Relaxed structures from a DFT study of an O vacancy near the interface of SiO2 on 4H-SiC(1-100)

They can include metastable forms and reference structures, such as a clean host or a free molecule. Learned potentials proposed many of the starting structures, and made any amorphous part.

A periodic cell (C80H4O68Si112), relaxed in r2SCAN:
264
Lattice="12.3112 0 0 0 10.0772 0 -0.1149 0.7693 25.09" pbc="T T T"
C 4.679 7.167 0.082
Si 7.658 5.151 0.225
Si 4.569 5.259 0.154
C 7.781 7.06 0.229
C 1.542 7.187 0.212
H 3.091 10.033 0.153
Si 10.777 5.145 0.337
Si 1.516 5.298 0.303
C 10.766 7.035 0.354
Si 6.13 2.673 1.127
Si 3.061 2.778 1.111
C 9.193 4.538 1.142
C 6.102 4.556 1.06
Si 0.01 7.763 1.148
Si 3.118 7.759 1.08
Si 6.19 7.756 1.054
C 6.205 9.642 1.14
Si 0.023 2.654 1.153
Si 9.226 2.694 1.228
C 0.02 4.541 1.162
C 3.07 4.672 1.17
Si 9.249 7.756 1.2
C 3.092 9.626 1.174
C 12.281 9.64 1.179
C 9.239 9.651 1.172
Si 1.544 0.19 2.028
Si 4.632 0.197 2.008
C 1.566 2.085 2.025
C 4.584 2.094 1.996
Si 7.702 0.182 2.077
Si 10.768 0.185 2.088
C 7.669 2.077 2.06
C 10.784 2.08 2.07
Si -0.001 5.203 2.938
Si 3.076 5.249 2.934
Si 6.132 5.208 2.877
Si 9.212 5.21 2.922
C 0.001 7.104 2.917
C 3.091 7.138 2.888
C 6.168 7.109 2.854
C 9.231 7.107 2.948
Si 1.544 2.706 3.81
Si 4.598 2.706 3.792
Si 7.679 2.702 3.823
Si 10.774 2.703 3.833
C 1.539 4.598 3.831
C 4.608 4.596 3.804
C 7.67 4.59 3.8
C 10.759 4.591 3.816
Si 1.544 7.746 3.8
Si 4.627 7.749 3.777
Si 7.686 7.732 3.808
Si 10.777 7.732 3.827
C 1.533 9.634 3.81
C 4.625 9.638 3.795
C 7.696 9.621 3.838
C 10.768 9.62 3.846
Si 0 0.184 4.716
Si 3.076 0.183 4.692
Si 6.151 0.185 4.702
Si 9.232 0.18 4.727
C 0.001 2.082 4.709
C 3.071 2.079 4.697
C 6.139 2.079 4.688
C 9.228 2.078 4.713
Si 1.527 5.227 5.608
Si 4.607 5.226 5.581
Si 7.678 5.224 5.585
Si 10.76 5.225 5.595
C 1.533 7.122 5.592
C 4.615 7.123 5.568
C 7.686 7.117 5.588
C 10.768 7.117 5.603
Si -0.013 2.708 6.484
Si 3.063 2.705 6.471
Si 6.144 2.704 6.458
Si 9.229 2.706 6.49
C -0.021 4.598 6.496
C 3.07 4.596 6.493
C 6.138 4.592 6.465
C 9.224 4.596 6.481
Si -0.01 7.743 6.496
Si 3.076 7.742 6.477
Si 6.15 7.745 6.472
Si 9.226 7.744 6.487
C -0.009 9.631 6.494
C 3.067 9.632 6.476
C 6.15 9.633 6.478
C 9.232 9.632 6.5
C 4.607 2.079 7.33
C 1.517 2.081 7.361
C 7.683 2.081 7.354
C 10.77 2.09 7.397
Si 1.526 10.264 7.376
Si 4.606 10.26 7.355
Si 7.689 10.264 7.371
Si 10.77 10.267 7.395
Si 6.135 5.226 8.236
C 6.155 7.119 8.246
Si -0.035 5.228 8.282
Si 3.066 5.225 8.282
Si 9.222 5.23 8.264
C -0.024 7.122 8.286
C 3.073 7.12 8.268
C 9.223 7.124 8.268
Si 1.501 2.7 9.133
Si 4.606 2.707 9.084
Si 7.677 2.71 9.125
C 7.668 4.598 9.1
Si 4.632 7.734 9.146
C 4.607 9.619 9.126
C 7.692 9.636 9.147
Si 10.765 2.716 9.189
C 1.502 4.591 9.154
C 4.619 4.597 9.171
C 10.74 4.608 9.213
Si 1.525 7.746 9.156
Si 7.687 7.751 9.155
Si 10.742 7.751 9.187
C 1.514 9.633 9.16
C 10.769 9.64 9.178
C 3.066 2.051 9.922
C 6.122 2.074 9.964
C 9.209 2.083 10.027
Si 3.071 10.23 10.017
Si 6.139 10.267 9.999
C -0.003 2.101 10.114
Si -0.014 10.274 10.091
Si 9.228 10.276 10.052
Si 7.654 5.239 10.849
Si 1.49 5.24 10.924
C 1.525 7.131 10.937
C 4.669 7.118 10.938
C 7.687 7.138 10.944
Si 4.654 5.224 10.987
Si 10.726 5.262 11.023
C 10.717 7.155 11.001
Si 3.043 2.703 11.621
Si 6.075 2.682 11.719
Si 9.217 2.691 11.801
C 3.039 4.593 11.755
C 9.128 4.567 11.78
Si 3.115 7.702 11.787
Si -0.024 7.769 11.816
Si 6.179 7.807 11.84
C 3.079 9.573 11.806
C 6.143 9.681 11.768
C 9.225 9.698 11.844
Si -0.008 2.757 11.935
C 6.213 4.555 11.86
C -0.04 4.654 11.935
Si 9.178 7.821 11.892
C -0.018 9.631 11.892
C 4.523 2.096 12.603
C 7.611 2.124 12.636
C 1.617 2.049 12.658
C 10.741 2.092 12.725
Si 1.568 10.22 12.704
Si 4.598 10.281 12.663
Si 7.653 10.337 12.679
Si 10.759 10.296 12.805
O 8.7 4.956 13.152
O 3.277 6.936 13.249
O 12.247 7.113 13.32
Si 7.156 4.457 13.527
Si 2.987 5.342 13.463
O 6.382 7.509 13.473
O 8.966 7.575 13.53
Si 0.078 5.515 13.623
H 10.672 2.488 13.748
O 7.316 2.845 13.891
O 2.127 2.523 13.958
Si 3.769 2.782 14.135
H 4.632 9.826 14.069
O 1.558 5.247 14.206
O 1.699 9.694 14.232
O 7.607 9.738 14.198
O 4.003 4.411 14.335
Si 7.647 8.11 14.358
O 10.785 9.834 14.382
O 11.363 5.114 14.803
O 6.632 5.134 14.862
O 4.189 2.101 15.513
Si 1.704 9.015 15.698
O 2.722 7.746 15.828
Si 11.127 9.452 15.927
O 7.617 7.854 15.959
O 0.172 8.55 15.999
Si 11.293 4.728 16.373
Si 6.072 5.203 16.375
O 5.046 6.46 16.424
O 10.967 3.145 16.472
O 9.873 8.781 16.673
O 11.488 0.671 16.8
O 2.23 10.144 16.752
Si 4.156 2.883 16.933
Si 3.971 7.568 16.866
O 5.438 3.84 16.973
O 2.902 3.893 17.101
O 0.407 4.978 17.14
O 10.082 5.507 17.088
O 4.583 9.085 17.084
O 7.38 5.322 17.266
Si 8.426 8.399 17.301
Si 11.639 2.083 17.491
Si 3.542 10.2 17.719
O 0.875 2.474 17.753
Si 1.482 3.974 17.851
O 4.125 1.621 17.953
Si 8.756 5.57 18.019
O 7.624 9.625 18.066
O 3.354 7.134 18.304
O 8.633 7.172 18.38
O 10.948 2.177 18.942
O 8.835 4.383 19.141
O 3.137 9.648 19.188
O 1.744 4.395 19.387
Si 3.24 8.085 19.615
Si 7.856 10.23 19.6
O 9.443 9.839 19.683
O 7.76 1.833 19.834
Si 8.457 3.3 20.324
O 1.882 7.683 20.352
O 11.521 8.174 20.438
Si 11.185 2.21 20.545
O 4.591 7.887 20.464
O 6.844 9.391 20.63
Si 10.541 9.434 20.794
Si 1.139 4.372 20.886
O 0.119 3.121 21.018
O 11.437 0.688 21.057
O 9.805 2.843 21.112
O 0.315 5.763 21.104
Si 0.489 7.378 21.086
O 7.663 4.285 21.392
Si 5.88 8.229 21.392
O 6.672 6.797 21.535
O 2.393 4.147 21.931
O 9.544 9.091 22.011
Si 7.69 5.709 22.199
O 9.133 6.503 22.279
O 0.617 7.933 22.587
Si 9.273 7.933 23.064
O 3.012 8.93 23.055
Si 4.613 8.853 23.431
Si 2.749 4.5 23.472
Si 1.483 8.8 23.618
O 5.109 10.423 23.634
O 4.115 5.397 23.73
O 0.856 10.324 23.681
O 7.719 0.906 23.849
O 7.355 5.421 23.768
O 10.561 0.879 23.886
O 1.477 5.426 23.896
O 7.881 8.234 23.903
H 10.69 5.502 24.011
O 10.562 8.129 24.03
Si 6.232 1.092 24.528
Si 12.051 1.046 24.554
Si 9.136 1.212 24.596
O 2.877 3.255 24.552
O 5.986 2.698 24.736
O -0.042 2.667 24.759
O 9.136 2.833 24.813

A periodic cell (C80H4O68Si112, charge +1, net moment 1 μB), relaxed in r2SCAN:
264
Lattice="12.3112 0 0 0 10.0772 0 -0.1149 0.7693 25.09" pbc="T T T"
C 4.658 7.141 0.128
Si 7.65 5.138 0.21
Si 4.553 5.22 0.166
C 7.772 7.048 0.207
C 1.522 7.167 0.22
H 3.055 10.021 0.153
Si 10.769 5.133 0.328
Si 1.501 5.273 0.303
C 10.756 7.026 0.349
C 6.096 4.539 1.046
Si 6.119 2.652 1.118
Si 3.048 2.759 1.109
C 9.182 4.526 1.126
Si 3.071 7.746 1.119
Si 6.199 7.744 1.069
C 6.193 9.624 1.128
Si 0.011 2.641 1.151
Si 9.215 2.682 1.22
C 0.008 4.527 1.157
C 3.057 4.654 1.171
Si 9.24 7.746 1.194
Si 12.301 7.751 1.161
C 3.077 9.611 1.173
C 9.227 9.639 1.162
C 12.268 9.627 1.176
Si 1.527 0.18 2.033
Si 4.62 0.184 2.01
C 1.554 2.072 2.02
C 4.575 2.078 1.987
C 7.657 2.064 2.049
Si 7.695 0.171 2.075
Si 10.756 0.173 2.088
C 10.772 2.067 2.062
C 6.163 7.092 2.85
Si -0.011 5.188 2.938
Si 3.066 5.229 2.939
Si 6.127 5.19 2.876
Si 9.204 5.197 2.915
C -0.008 7.09 2.919
C 3.079 7.12 2.897
C 9.223 7.094 2.938
Si 1.535 2.692 3.811
Si 4.591 2.691 3.791
Si 7.672 2.688 3.82
Si 10.765 2.69 3.83
C 1.53 4.583 3.828
C 4.602 4.581 3.797
C 7.665 4.576 3.792
C 10.749 4.578 3.809
Si 1.53 7.734 3.81
Si 4.621 7.736 3.781
Si 7.683 7.719 3.809
Si 10.767 7.72 3.828
C 1.524 9.62 3.807
C 4.618 9.624 3.788
C 7.687 9.607 3.829
C 10.759 9.608 3.841
Si -0.009 0.172 4.717
Si 3.069 0.17 4.692
Si 6.144 0.172 4.701
Si 9.224 0.168 4.726
C -0.007 2.069 4.702
C 3.065 2.066 4.691
C 6.132 2.065 4.681
C 9.22 2.065 4.706
Si 1.522 5.213 5.609
Si 4.603 5.212 5.58
Si 7.675 5.211 5.582
Si 10.754 5.213 5.593
C 1.528 7.108 5.592
C 4.612 7.109 5.563
C 7.682 7.104 5.581
C 10.763 7.104 5.598
Si -0.018 2.695 6.482
Si 3.059 2.693 6.469
Si 6.14 2.691 6.456
Si 9.225 2.693 6.487
C -0.026 4.585 6.491
C 3.067 4.584 6.487
C 6.135 4.579 6.458
C 9.22 4.583 6.475
Si -0.015 7.731 6.496
Si 3.073 7.73 6.477
Si 6.148 7.733 6.47
Si 9.223 7.732 6.485
C -0.013 9.619 6.489
C 3.064 9.619 6.47
C 6.147 9.62 6.471
C 9.228 9.62 6.494
C 4.604 2.067 7.324
C 7.679 2.069 7.348
C 1.513 2.069 7.355
C 10.766 2.077 7.391
Si 4.604 10.248 7.352
Si 1.523 10.252 7.373
Si 7.687 10.252 7.368
Si 10.767 10.256 7.392
Si 6.134 5.214 8.232
C 6.156 7.107 8.24
Si -0.035 5.216 8.28
Si 3.066 5.213 8.28
Si 9.222 5.218 8.26
C -0.024 7.11 8.281
C 3.074 7.108 8.263
C 9.224 7.112 8.262
Si 1.501 2.689 9.129
Si 4.606 2.696 9.081
Si 7.677 2.699 9.121
C 1.502 4.58 9.148
C 7.668 4.587 9.093
Si 4.632 7.723 9.142
Si 7.688 7.74 9.149
C 4.608 9.607 9.119
C 7.693 9.625 9.14
Si 10.765 2.705 9.186
C 4.619 4.585 9.165
C 10.741 4.597 9.207
Si 1.527 7.734 9.152
Si 10.744 7.74 9.182
C 1.515 9.621 9.153
C 10.77 9.629 9.172
C 3.065 2.04 9.917
C 6.122 2.063 9.959
C 9.209 2.072 10.021
Si 3.073 10.219 10.011
Si 6.141 10.257 9.993
Si 9.229 10.266 10.045
C -0.002 2.09 10.11
Si -0.01 10.264 10.086
Si 7.658 5.229 10.843
Si 1.495 5.229 10.919
C 1.53 7.12 10.932
C 4.672 7.106 10.932
C 7.691 7.127 10.936
Si 4.657 5.213 10.983
Si 10.73 5.251 11.018
C 10.723 7.144 10.993
Si 3.046 2.691 11.618
Si 6.079 2.672 11.714
Si 9.221 2.682 11.795
C 3.043 4.583 11.75
C 9.132 4.558 11.773
Si 3.119 7.692 11.783
Si -0.019 7.759 11.81
Si 6.184 7.797 11.83
C 3.085 9.563 11.798
C 6.149 9.671 11.762
C 9.231 9.688 11.837
Si -0.003 2.747 11.932
C 6.217 4.545 11.855
C -0.034 4.643 11.928
Si 9.185 7.811 11.878
C -0.008 9.621 11.886
C 4.528 2.085 12.597
C 7.615 2.115 12.632
C 1.623 2.037 12.66
C 10.744 2.082 12.718
Si 1.58 10.207 12.7
Si 4.604 10.271 12.656
Si 7.659 10.328 12.671
Si 10.769 10.287 12.791
O 8.706 4.945 13.145
O 3.28 6.93 13.249
O -0.059 7.104 13.315
Si 7.163 4.448 13.519
Si 2.994 5.333 13.458
O 6.389 7.495 13.462
O 8.98 7.561 13.515
Si 0.088 5.505 13.613
H 10.673 2.475 13.743
O 7.318 2.836 13.886
O 2.137 2.511 13.96
Si 3.78 2.774 14.129
H 4.639 9.815 14.062
O 1.566 5.238 14.202
O 1.738 9.671 14.227
O 7.618 9.725 14.19
O 4.014 4.404 14.331
Si 7.659 8.096 14.334
O 10.817 9.822 14.367
O 11.375 5.099 14.794
O 6.65 5.134 14.857
O 4.212 2.099 15.509
Si 1.747 9.011 15.698
O 2.762 7.741 15.878
O 7.644 7.836 15.937
Si 11.17 9.446 15.905
O 0.217 8.553 16.004
Si 11.317 4.735 16.366
Si 6.11 5.199 16.373
O 10.967 3.159 16.497
O 5.097 6.467 16.454
O 9.928 8.743 16.643
O 2.271 10.152 16.745
O 11.497 0.674 16.782
Si 4.185 2.891 16.921
Si 4.027 7.576 16.894
O 5.469 3.842 16.975
O 2.93 3.899 17.086
O 0.435 4.98 17.13
O 10.124 5.549 17.079
O 4.629 9.097 17.112
Si 8.475 8.394 17.246
O 7.423 5.301 17.264
Si 11.661 2.08 17.48
O 0.898 2.47 17.73
Si 3.576 10.22 17.712
Si 1.508 3.969 17.829
O 4.159 1.636 17.955
Si 8.797 5.592 18
O 7.708 9.671 17.977
O 3.462 7.148 18.368
O 8.635 7.193 18.366
O 10.988 2.153 18.945
O 8.907 4.42 19.14
O 3.16 9.677 19.191
O 1.779 4.382 19.369
Si 7.973 10.29 19.479
Si 3.256 8.129 19.634
O 9.525 9.848 19.634
O 7.837 1.859 19.763
Si 8.529 3.319 20.292
O 1.924 7.702 20.39
O 11.557 8.168 20.42
Si 11.231 2.198 20.544
O 6.938 9.403 20.496
O 4.597 7.99 20.572
Si 10.583 9.428 20.779
Si 1.176 4.359 20.865
O 0.163 3.106 21.016
O 11.468 0.678 21.077
O 9.85 2.843 21.106
O 0.347 5.751 21.073
Si 0.509 7.361 21.078
Si 6.065 8.206 21.148
O 7.704 4.274 21.37
O 6.745 6.787 21.453
O 2.422 4.149 21.921
O 9.547 9.064 21.965
Si 7.746 5.68 22.189
O 9.166 6.49 22.282
O 0.601 7.896 22.59
Si 9.29 7.933 23.055
O 2.972 8.925 23.072
Si 2.747 4.491 23.468
Si 1.421 8.776 23.637
Si 4.481 8.868 23.618
O 5.147 10.352 23.587
O 4.11 5.398 23.73
O 7.336 5.429 23.737
O 0.831 10.304 23.678
O 7.718 0.886 23.83
O 10.55 0.87 23.875
O 1.474 5.415 23.89
O 7.879 8.219 23.876
H 10.692 5.499 24
O 10.566 8.143 24.027
Si 6.246 1.069 24.525
O 2.876 3.244 24.544
Si 12.034 1.038 24.555
Si 9.131 1.202 24.591
O 5.967 2.666 24.721
O -0.051 2.655 24.754
O 9.118 2.823 24.802

A periodic cell (C80H4O68Si112, charge +2), relaxed in r2SCAN:
264
Lattice="12.3112 0 0 0 10.0772 0 -0.1149 0.7693 25.09" pbc="T T T"
Si 7.62 5.146 0.189
Si 4.511 5.207 0.186
C 4.601 7.136 0.202
C 7.743 7.055 0.184
C 1.469 7.159 0.245
H 2.972 10.044 0.163
Si 10.738 5.136 0.331
Si 1.46 5.26 0.312
C 10.722 7.031 0.354
C 6.067 4.544 1.034
Si 6.084 2.65 1.115
Si 3.013 2.757 1.117
C 9.145 4.531 1.116
Si 6.184 7.746 1.089
C 6.157 9.623 1.127
Si 12.283 2.641 1.159
Si 9.179 2.686 1.222
C 12.282 4.526 1.165
C 3.018 4.652 1.182
Si 2.99 7.733 1.186
Si 9.205 7.749 1.193
Si 12.252 7.751 1.191
C 3.04 9.604 1.173
C 9.19 9.643 1.163
C 12.226 9.628 1.185
Si 1.481 0.183 2.047
Si 4.588 0.189 2.021
C 1.519 2.07 2.024
C 4.542 2.079 1.988
C 7.621 2.067 2.047
Si 7.665 0.175 2.083
Si 10.716 0.177 2.1
C 10.733 2.07 2.065
Si 6.103 5.189 2.881
Si 9.173 5.199 2.916
C 3.041 7.115 2.932
C 6.139 7.092 2.855
C 9.193 7.096 2.936
C 12.271 7.089 2.937
Si 3.033 5.222 2.957
Si 12.269 5.187 2.95
Si 1.504 2.692 3.821
Si 4.563 2.691 3.799
Si 7.641 2.689 3.825
Si 10.732 2.692 3.837
C 1.499 4.581 3.836
C 4.577 4.582 3.799
C 7.637 4.577 3.792
C 10.717 4.579 3.81
Si 1.491 7.734 3.839
Si 4.597 7.737 3.796
Si 7.659 7.721 3.82
Si 10.734 7.721 3.84
C 1.494 9.62 3.814
C 4.588 9.624 3.789
C 7.657 9.609 3.831
C 10.727 9.609 3.847
Si 3.04 0.172 4.702
Si 6.117 0.174 4.708
Si 9.195 0.171 4.735
Si 12.27 0.174 4.726
C 3.037 2.066 4.694
C 6.103 2.066 4.683
C 9.189 2.067 4.708
C 12.273 2.07 4.706
Si 1.496 5.213 5.621
Si 4.581 5.213 5.588
Si 7.652 5.212 5.589
Si 10.728 5.214 5.6
C 1.502 7.108 5.606
C 4.591 7.11 5.569
C 7.66 7.105 5.585
C 10.737 7.105 5.604
Si 3.035 2.694 6.477
Si 6.116 2.693 6.463
Si 9.2 2.695 6.494
Si 12.268 2.697 6.49
C 3.044 4.585 6.491
C 6.113 4.58 6.461
C 9.196 4.584 6.478
C 12.26 4.586 6.495
Si 3.051 7.732 6.487
Si 6.127 7.734 6.477
Si 9.201 7.734 6.494
Si 12.271 7.732 6.508
C 3.041 9.62 6.473
C 6.123 9.621 6.474
C 9.204 9.621 6.498
C 12.274 9.62 6.494
C 4.581 2.068 7.327
C 1.49 2.071 7.358
C 7.656 2.071 7.351
C 10.742 2.079 7.395
Si 1.5 10.254 7.379
Si 4.582 10.25 7.358
Si 7.664 10.255 7.374
Si 10.744 10.258 7.399
Si 6.116 5.216 8.238
C 6.138 7.109 8.242
Si 3.048 5.215 8.286
Si 9.203 5.22 8.266
Si 12.257 5.218 8.287
C 3.057 7.109 8.268
C 9.207 7.114 8.266
C 12.27 7.111 8.287
Si 1.483 2.691 9.136
Si 4.588 2.698 9.087
Si 7.659 2.701 9.126
C 7.651 4.588 9.096
Si 4.616 7.725 9.147
C 4.592 9.609 9.122
C 7.676 9.627 9.143
Si 10.747 2.707 9.193
C 1.485 4.581 9.152
C 4.602 4.587 9.168
C 10.724 4.598 9.211
Si 1.51 7.736 9.158
Si 7.671 7.742 9.152
Si 10.728 7.742 9.186
C 1.5 9.623 9.156
C 10.755 9.632 9.177
C 3.048 2.042 9.922
C 6.106 2.065 9.962
C 9.191 2.075 10.023
Si 3.058 10.222 10.014
Si 6.125 10.259 9.997
Si 9.214 10.269 10.048
C -0.018 2.093 10.115
Si -0.022 10.266 10.091
Si 7.646 5.231 10.845
Si 1.483 5.231 10.923
C 1.519 7.122 10.936
C 4.659 7.108 10.935
C 7.68 7.13 10.934
Si 4.645 5.215 10.987
Si 10.719 5.253 11.022
C 10.714 7.146 10.993
Si 3.034 2.693 11.623
Si 6.067 2.674 11.717
Si 9.208 2.685 11.798
C 3.032 4.585 11.755
C 9.121 4.56 11.775
Si 3.108 7.694 11.787
Si -0.028 7.762 11.814
Si 6.172 7.799 11.827
C 3.078 9.565 11.798
C 6.139 9.672 11.764
C 9.223 9.691 11.838
Si -0.013 2.749 11.94
C 6.205 4.548 11.859
C -0.045 4.646 11.933
Si 9.178 7.814 11.869
C -0.012 9.623 11.891
C 4.518 2.087 12.598
C 7.603 2.118 12.637
C 1.615 2.039 12.672
C 10.732 2.085 12.722
Si 1.579 10.21 12.706
Si 4.595 10.273 12.657
Si 7.65 10.331 12.671
Si 10.766 10.29 12.787
O 8.699 4.945 13.147
O 3.27 6.935 13.256
O 12.243 7.108 13.32
Si 7.155 4.45 13.519
Si 2.988 5.337 13.462
O 6.381 7.491 13.458
O 8.98 7.557 13.503
Si 0.083 5.508 13.614
H 10.657 2.475 13.747
O 7.305 2.839 13.892
O 2.134 2.513 13.972
Si 3.778 2.778 14.132
H 4.633 9.815 14.063
O 1.56 5.242 14.208
O 1.776 9.674 14.235
O 7.614 9.72 14.188
O 4.011 4.409 14.334
Si 7.659 8.09 14.311
O 10.846 9.821 14.362
O 11.376 5.099 14.801
O 6.658 5.146 14.862
O 4.234 2.105 15.508
Si 1.804 9.026 15.707
O 2.817 7.755 15.926
O 7.668 7.821 15.914
Si 11.217 9.445 15.889
O 0.276 8.58 16.023
Si 11.336 4.758 16.374
Si 6.148 5.199 16.382
O 10.954 3.191 16.537
O 5.153 6.481 16.51
O 10.009 8.66 16.601
O 11.464 0.683 16.784
O 2.331 10.165 16.758
Si 4.216 2.902 16.914
Si 4.083 7.59 16.932
O 5.5 3.85 16.986
O 2.959 3.907 17.069
O 0.46 4.987 17.132
O 10.167 5.614 17.088
Si 8.537 8.399 17.174
O 4.69 9.11 17.166
O 7.469 5.281 17.271
Si 11.673 2.089 17.474
O 0.919 2.467 17.686
Si 3.625 10.244 17.729
Si 1.534 3.962 17.804
O 7.855 9.759 17.837
O 4.204 1.658 17.966
Si 8.836 5.629 17.992
O 3.554 7.172 18.435
O 8.606 7.236 18.357
O 11.042 2.159 18.961
O 8.987 4.488 19.158
O 3.208 9.709 19.221
Si 8.147 10.369 19.319
O 1.823 4.35 19.351
O 9.654 9.862 19.563
O 7.957 1.9 19.671
Si 3.331 8.174 19.676
Si 8.617 3.352 20.268
O 7.09 9.414 20.283
O 11.666 8.198 20.375
O 2.054 7.727 20.509
Si 11.287 2.206 20.557
O 4.74 8.094 20.603
Si 6.311 8.109 20.678
Si 1.225 4.359 20.843
Si 10.661 9.429 20.753
O 0.214 3.113 21.033
O 0.41 5.765 21.017
O 11.51 0.688 21.105
O 9.907 2.863 21.113
Si 0.579 7.367 21.071
O 6.877 6.799 21.325
O 7.754 4.265 21.357
O 2.455 4.169 21.918
O 9.589 9.021 21.898
Si 7.815 5.661 22.176
O 9.217 6.479 22.305
O 0.573 7.861 22.601
Si 9.315 7.946 23.047
O 2.887 8.977 23.12
Si 2.731 4.498 23.475
O 5.157 10.276 23.566
O 4.085 5.416 23.743
O 7.301 5.463 23.695
Si 1.318 8.766 23.673
O 0.757 10.296 23.684
O 7.688 0.88 23.819
O 7.886 8.223 23.848
O 10.503 0.876 23.871
O 1.449 5.412 23.893
Si 4.23 9.034 23.94
H 10.68 5.506 24.003
O 10.574 8.173 24.035
Si 6.233 1.062 24.531
O 2.856 3.247 24.548
Si 11.977 1.044 24.569
Si 9.093 1.208 24.597
O 5.923 2.651 24.713
O -0.091 2.657 24.76
O 9.07 2.828 24.8
